Relaxed structures from a DFT study of Pt on Mo's site in free-standing monolayer 2H-MoS2

They can include metastable forms and reference structures, such as a clean host or a free molecule. Learned potentials proposed many of the starting structures, and made any amorphous part.

A slab (Mo35PtS72, charge -2), relaxed in rev-vdW-DF2:
108
Lattice="19.0201 0 0 -9.5101 16.4719 0 0 0 19" pbc="T T F"
S -7.803 15.486 7.749
S 6.357 1.833 7.915
S 9.528 1.827 7.937
S 3.176 1.883 7.916
S 1.579 4.625 7.948
S 4.752 4.597 7.936
S 7.93 4.577 7.931
S 11.11 4.567 7.947
S -3.162 7.318 7.95
S 3.163 7.339 7.936
S 6.336 7.323 7.931
S 9.511 7.316 7.931
S 12.692 7.307 7.937
S 11.101 10.05 7.915
S -4.741 10.054 7.915
S -1.576 10.061 7.929
S 1.581 10.069 7.937
S 4.736 10.063 7.936
S 7.905 10.058 7.936
S -6.317 12.78 7.864
S -3.148 12.799 7.901
S 0.009 12.807 7.929
S 6.294 12.792 7.947
S 9.468 12.78 7.915
S -4.716 15.552 7.864
S -1.568 15.55 7.915
S 1.591 15.551 7.95
S 12.708 1.823 7.979
S -1.575 4.582 7.992
S 14.285 4.555 7.979
S -0.001 7.327 7.959
S 3.164 12.809 7.959
S 4.755 15.545 7.992
S 0.066 1.814 8.147
S 15.891 1.807 8.065
S 7.972 15.508 8.147
Mo 3.208 0.019 9.388
Mo -4.747 13.722 9.437
Mo 11.097 13.685 9.387
Mo 4.778 2.748 9.486
Mo 7.935 2.743 9.492
Mo 11.1 2.74 9.519
Mo -3.167 5.516 9.543
Mo 3.165 5.529 9.514
Mo 6.343 5.496 9.497
Mo 9.514 5.488 9.5
Mo 12.687 5.489 9.519
Mo -4.75 8.242 9.502
Mo 4.749 8.239 9.503
Mo 7.922 8.23 9.497
Mo 11.102 8.229 9.492
Mo -1.585 8.252 9.515
Mo 1.586 8.253 9.514
Mo -6.32 10.976 9.471
Mo -3.164 10.981 9.484
Mo -0.004 10.983 9.503
Mo 3.156 10.972 9.514
Mo 6.304 10.966 9.513
Mo 9.519 10.96 9.485
Mo -1.582 13.722 9.484
Mo 1.571 13.718 9.515
Mo -3.155 16.457 9.471
Mo -0.003 16.465 9.502
Mo 3.15 16.457 9.542
Mo 14.268 2.744 9.569
Mo -1.566 2.849 9.631
Mo 1.698 2.869 9.561
Mo 0.006 5.524 9.551
Mo 7.875 13.567 9.561
Mo 4.729 13.705 9.551
Mo 6.26 16.404 9.631
Pt 18.491 0.306 9.823
S -8.08 15.646 10.812
S 3.223 1.788 11.042
S 6.352 1.816 11.048
S 11.114 10.063 11.047
S -6.351 12.838 11
S -3.185 12.82 11.036
S 9.573 12.787 11.042
S -4.784 15.553 11
S 9.501 1.824 11.07
S 12.66 1.825 11.107
S 4.765 4.577 11.061
S 7.925 4.572 11.06
S 11.09 4.578 11.077
S 14.259 4.595 11.107
S 1.622 4.66 11.14
S 3.177 7.346 11.082
S 6.342 7.32 11.065
S 9.513 7.322 11.06
S 12.681 7.331 11.07
S -3.177 7.358 11.089
S 0.003 7.364 11.095
S 4.737 10.048 11.082
S -4.754 10.084 11.056
S -1.594 10.086 11.071
S 1.572 10.074 11.082
S 7.929 10.056 11.061
S 6.286 12.737 11.14
S -0.021 12.809 11.071
S 3.135 12.788 11.095
S -1.6 15.547 11.056
S 1.549 15.544 11.089
S 15.831 1.841 11.16
S -1.593 4.676 11.154
S 4.664 15.514 11.154
S 0.064 2.055 11.251
S 7.762 15.389 11.251
